Relaxed structures: FrSeO2F

Films of FrSeO2F with (010) faces were cut to different thicknesses. Each has the bulk's composition, and bare surfaces. Indices refer to the conventional cell of the ordered crystal (P21/m). The in-plane lattice was held at the bulk's, and all atoms relaxed.

FrSeO2F (P21/m), relaxed in PBEsol:
{"group": "P2_1/m", "cell": {"a": 4.841, "b": 6.615, "c": 7.794, "beta": 106.78}, "sites": [["F", "2e", 0.1697, 0.75, 0.1005], ["Fr", "2e", 0.169, 0.25, 0.3193], ["O", "4f", 0.3497, 0.0486, 0.7226], ["Se", "2e", 0.4232, 0.25, 0.8531]]}

FrSeO2F (P21/m), relaxed in r2SCAN+D3(BJ)-ATM:
{"group": "P2_1/m", "cell": {"a": 4.872, "b": 6.567, "c": 7.652, "beta": 105.9}, "sites": [["F", "2e", 0.1729, 0.75, 0.1029], ["Fr", "2e", 0.1684, 0.25, 0.3225], ["O", "4f", 0.3524, 0.0485, 0.7333], ["Se", "2e", 0.4293, 0.25, 0.8642]]}

The (010) surface of FrSeO2F (P21/m), 9.9 Å film, relaxed in HSE06:
15
Lattice="8.0796 -0.0037 0 -1.4563 4.7389 0 0 0 22.279" pbc="T T F"
O 1.948 2.52 6.682
Se 0.664 2.728 7.648
Fr 4.242 4.062 7.964
F 0.287 0.958 8.075
O 1.228 3.205 9.111
O 5.134 1.745 9.825
Fr 2.097 0.832 11.14
Se 6.033 2.104 11.14
F 5.771 3.934 11.14
O 5.134 1.745 12.454
O 1.228 3.205 13.168
F 0.287 0.958 14.204
Fr 4.242 4.062 14.315
Se 0.664 2.728 14.631
O 1.948 2.52 15.597

The (010) surface of FrSeO2F (P21/m), 9.9 Å film, relaxed in PBEsol:
15
Lattice="7.7966 0.0023 0 -1.4017 4.6354 0 0 0 22.279" pbc="T T F"
O 1.701 2.777 6.612
Se 0.506 2.713 7.726
F 0.381 0.825 7.991
Fr 4.141 3.883 7.983
O 1.168 3.102 9.198
O 5.04 1.623 9.81
Fr 2.057 0.814 11.14
Se 5.944 2.002 11.14
F 5.628 3.872 11.14
O 5.04 1.623 12.469
O 1.168 3.102 13.081
F 0.381 0.825 14.288
Fr 4.141 3.883 14.296
Se 0.506 2.713 14.553
O 1.701 2.777 15.667

The (010) surface of FrSeO2F (P21/m), 9.9 Å film, relaxed in r2SCAN:
15
Lattice="7.764 -0.002 0 -1.3984 4.7215 0 0 0 22.279" pbc="T T F"
O 1.668 2.694 6.656
Se 0.474 2.692 7.76
Fr 4.096 4.004 7.99
F 0.403 0.839 8.148
O 1.116 3.18 9.196
O 5.082 1.719 9.818
Fr 2.077 0.849 11.14
Se 5.971 2.119 11.14
F 5.591 3.959 11.14
O 5.082 1.719 12.461
O 1.116 3.18 13.083
F 0.403 0.839 14.131
Fr 4.096 4.004 14.289
Se 0.474 2.692 14.519
O 1.668 2.694 15.623

The (010) surface of FrSeO2F (P21/m), 9.9 Å film, relaxed in r2SCAN+D3(BJ)-ATM:
15
Lattice="7.652 0.0299 0 -1.3595 4.6784 0 0 0 22.279" pbc="T T F"
O 1.631 2.657 6.643
Se 0.46 2.629 7.769
Fr 4.018 4.039 7.972
F 0.442 0.775 8.154
O 1.12 3.126 9.194
O 5.024 1.78 9.817
Fr 2.089 0.833 11.14
Se 5.91 2.184 11.14
F 5.512 4.021 11.14
O 5.024 1.78 12.462
O 1.12 3.126 13.085
F 0.442 0.775 14.125
Fr 4.018 4.039 14.307
Se 0.46 2.629 14.51
O 1.631 2.657 15.636

The (010) surface of FrSeO2F (P21/m), 13.2 Å film, relaxed in HSE06:
20
Lattice="8.0796 -0.0037 0 -1.4563 4.7389 0 0 0 25.5857" pbc="T T F"
O 2.279 2.492 6.616
Se 0.989 2.703 7.572
Fr 4.587 3.99 7.945
F 0.603 0.934 7.997
O 1.544 3.175 9.041
O 5.381 1.646 9.813
Fr 2.368 0.788 11.033
F 6.075 3.829 11.109
Se 6.249 1.989 11.157
O 5.303 1.677 12.445
O 1.32 3.058 13.141
Se 0.374 2.747 14.429
F 0.549 0.906 14.476
Fr 4.255 3.947 14.553
O 1.243 3.09 15.772
O 5.079 1.56 16.545
Fr 2.037 0.745 17.641
F 6.02 3.801 17.589
Se 5.634 2.032 18.014
O 4.344 2.244 18.97

The (010) surface of FrSeO2F (P21/m), 13.2 Å film, relaxed in PBEsol:
20
Lattice="7.7966 0.0023 0 -1.4017 4.6354 0 0 0 25.5857" pbc="T T F"
O 1.968 2.736 6.617
Se 0.773 2.694 7.731
F 0.639 0.811 8.021
Fr 4.395 3.885 7.989
O 1.436 3.096 9.199
O 5.215 1.601 9.813
Fr 2.288 0.795 11.106
Se 6.132 1.978 11.139
F 5.88 3.858 11.091
O 5.229 1.642 12.476
O 1.166 2.996 13.11
Se 0.263 2.66 14.447
F 0.515 0.78 14.495
Fr 4.106 3.842 14.48
O 1.18 3.037 15.773
O 4.958 1.542 16.387
Fr 2 0.753 17.596
F 5.756 3.827 17.564
Se 5.622 1.943 17.855
O 4.426 1.902 18.969

The (010) surface of FrSeO2F (P21/m), 13.2 Å film, relaxed in r2SCAN:
20
Lattice="7.764 -0.002 0 -1.3984 4.7215 0 0 0 25.5857" pbc="T T F"
O 1.858 2.65 6.672
Se 0.702 2.669 7.813
Fr 4.318 3.975 7.959
F 0.622 0.821 8.22
O 1.396 3.16 9.225
O 5.213 1.666 9.792
Se 6.135 2.048 11.099
F 5.815 3.903 11.085
Fr 2.276 0.807 11.167
O 5.269 1.674 12.438
O 1.097 3.045 13.148
Fr 4.09 3.913 14.418
F 0.55 0.817 14.501
Se 0.23 2.672 14.487
O 1.153 3.054 15.794
O 4.969 1.56 16.361
F 5.743 3.899 17.366
Fr 2.047 0.745 17.627
Se 5.664 2.05 17.772
O 4.507 2.07 18.914

The (010) surface of FrSeO2F (P21/m), 13.2 Å film, relaxed in r2SCAN+D3(BJ)-ATM:
20
Lattice="7.652 0.0299 0 -1.3595 4.6784 0 0 0 25.5857" pbc="T T F"
O 1.789 2.654 6.682
Se 0.665 2.641 7.855
Fr 4.254 3.975 7.951
F 0.641 0.789 8.249
O 1.387 3.134 9.252
O 5.168 1.693 9.794
Se 6.099 2.077 11.094
F 5.761 3.928 11.085
Fr 2.283 0.813 11.195
O 5.243 1.698 12.438
O 1.049 3.01 13.148
Fr 4.01 3.896 14.391
F 0.532 0.78 14.501
Se 0.193 2.631 14.491
O 1.124 3.015 15.792
O 4.906 1.574 16.334
F 5.652 3.919 17.336
Fr 2.038 0.734 17.635
Se 5.627 2.067 17.731
O 4.503 2.054 18.904

The (010) surface of FrSeO2F (P21/m), 16.5 Å film, relaxed in HSE06:
25
Lattice="8.0796 -0.0037 0 -1.4563 4.7389 0 0 0 28.8923" pbc="T T F"
O 2.037 2.602 6.577
Se 0.758 2.73 7.562
F 0.45 0.933 7.933
Fr 4.385 4.019 7.892
O 1.32 3.176 9.035
O 5.214 1.68 9.754
Fr 2.182 0.807 11.02
Se 6.073 2.025 11.102
F 5.881 3.862 11.078
O 5.124 1.698 12.384
O 1.199 3.098 13.129
F 0.388 0.952 14.446
Se 0.284 2.797 14.446
Fr 4.104 3.977 14.446
O 1.199 3.098 15.763
O 5.124 1.698 16.508
Se 6.073 2.025 17.791
F 5.881 3.862 17.814
Fr 2.182 0.807 17.872
O 5.214 1.68 19.139
O 1.32 3.176 19.857
F 0.45 0.933 20.96
Fr 4.385 4.019 21
Se 0.758 2.73 21.331
O 2.037 2.602 22.315

The (010) surface of FrSeO2F (P21/m), 16.5 Å film, relaxed in r2SCAN+D3(BJ)-ATM:
25
Lattice="7.652 0.0299 0 -1.3595 4.6784 0 0 0 28.8923" pbc="T T F"
O 1.664 2.653 6.668
Se 0.519 2.65 7.821
Fr 4.108 3.981 7.971
F 0.481 0.799 8.223
O 1.219 3.144 9.229
O 5.047 1.713 9.818
Se 5.961 2.085 11.134
F 5.629 3.936 11.141
Fr 2.15 0.834 11.172
O 5.088 1.7 12.465
O 1.048 3.067 13.124
F 0.432 0.837 14.446
Se 0.149 2.701 14.446
Fr 3.952 3.93 14.446
O 1.048 3.067 15.768
O 5.088 1.7 16.427
Fr 2.15 0.834 17.721
Se 5.961 2.085 17.759
F 5.629 3.936 17.752
O 5.047 1.713 19.074
O 1.219 3.144 19.664
F 0.481 0.799 20.669
Fr 4.108 3.981 20.922
Se 0.519 2.65 21.071
O 1.664 2.653 22.224
